Relaxed structures: F-43m CdS(110) on F-43m NbRuSb(110)

1 cell of CdS(110) on 1 of NbRuSb(110), with [1-10] along [1-10]; the film is strained by +4.9% and +4.9% in the plane and −4.7% along its normal. The learned potential PET-MAD placed the film on the substrate, for up to three pairs of terminations. DFT then relaxed up to 6 Å on each side of the interface, with the rest of the substrate held and the rest of the film rigid, and the same atoms of each slab alone.

The interface (11 Cd, 11 Nb, 11 Ru, 11 S and 11 Sb atoms), relaxed in r2SCAN+rVV10:
55
Lattice="4.3486 0 0 0 6.1499 0 0 0 57.6" pbc="T T F"
Sb 4.347 3.187 6.976
Nb 0 0.055 7.264
Ru 2.178 1.536 7.286
Nb 2.175 3.064 9.232
Ru 0 4.665 9.291
Sb 2.175 6.14 9.357
Nb 0 0.014 11.494
Ru 2.173 1.543 11.494
Sb 0 3.084 11.45
Sb 2.174 0 13.641
Nb 2.174 3.075 13.641
Ru 0 4.612 13.641
Nb 0 0 15.816
Ru 2.174 1.538 15.816
Sb 0 3.075 15.816
Sb 2.174 0 17.99
Nb 2.174 3.075 17.99
Ru 0 4.612 17.99
Nb 0 0 20.164
Ru 2.174 1.538 20.164
Sb 0 3.075 20.164
Sb 2.174 0 22.338
Nb 2.174 3.075 22.338
Ru 0 4.612 22.338
Ru 2.177 1.532 24.509
Sb 0.004 3.072 24.509
Nb 4.348 6.147 24.506
Nb 2.19 3.043 26.692
Ru 0.002 4.62 26.681
Sb 2.17 6.123 26.655
Ru 2.204 1.472 28.792
Sb 0.046 3.093 28.86
Nb 4.316 6.096 28.87
S 1.759 6.083 30.675
Cd 2.365 3.569 30.752
Cd 1.089 1.129 32.851
S 3.268 2.571 32.919
Cd 3.216 4.251 34.824
S 1.041 5.65 34.807
Cd 1.048 1.153 36.785
S 3.222 2.586 36.785
Cd 3.222 4.228 38.762
S 1.048 5.661 38.761
Cd 1.048 1.153 40.737
S 3.222 2.586 40.736
Cd 3.222 4.228 42.714
S 1.048 5.661 42.713
Cd 1.048 1.153 44.69
S 3.222 2.586 44.688
Cd 3.224 4.261 46.607
S 1.05 5.691 46.681
S 3.226 2.623 48.623
Cd 1.053 1.205 48.723
Cd 3.228 4.679 50.094
S 1.054 5.752 50.67

The strained slab of F-43m CdS(110) alone (11 Cd and 11 S atoms), relaxed in r2SCAN+rVV10:
22
Lattice="4.3486 0 0 0 6.1499 0 0 0 33.6" pbc="T T F"
S 1.057 5.72 6.867
Cd 3.231 4.651 7.444
Cd 1.053 1.177 8.813
S 3.227 2.591 8.913
Cd 3.222 4.228 10.93
S 1.05 5.659 10.854
Cd 1.046 1.116 12.848
S 3.22 2.549 12.847
Cd 3.221 4.191 14.824
S 1.046 5.624 14.823
Cd 1.046 1.116 16.8
S 3.22 2.549 16.799
Cd 3.221 4.191 18.776
S 1.046 5.624 18.775
Cd 1.046 1.116 20.752
S 3.22 2.549 20.751
Cd 3.222 4.224 22.669
S 1.048 5.655 22.743
S 3.225 2.587 24.686
Cd 1.052 1.168 24.785
Cd 3.226 4.643 26.157
S 1.052 5.715 26.733
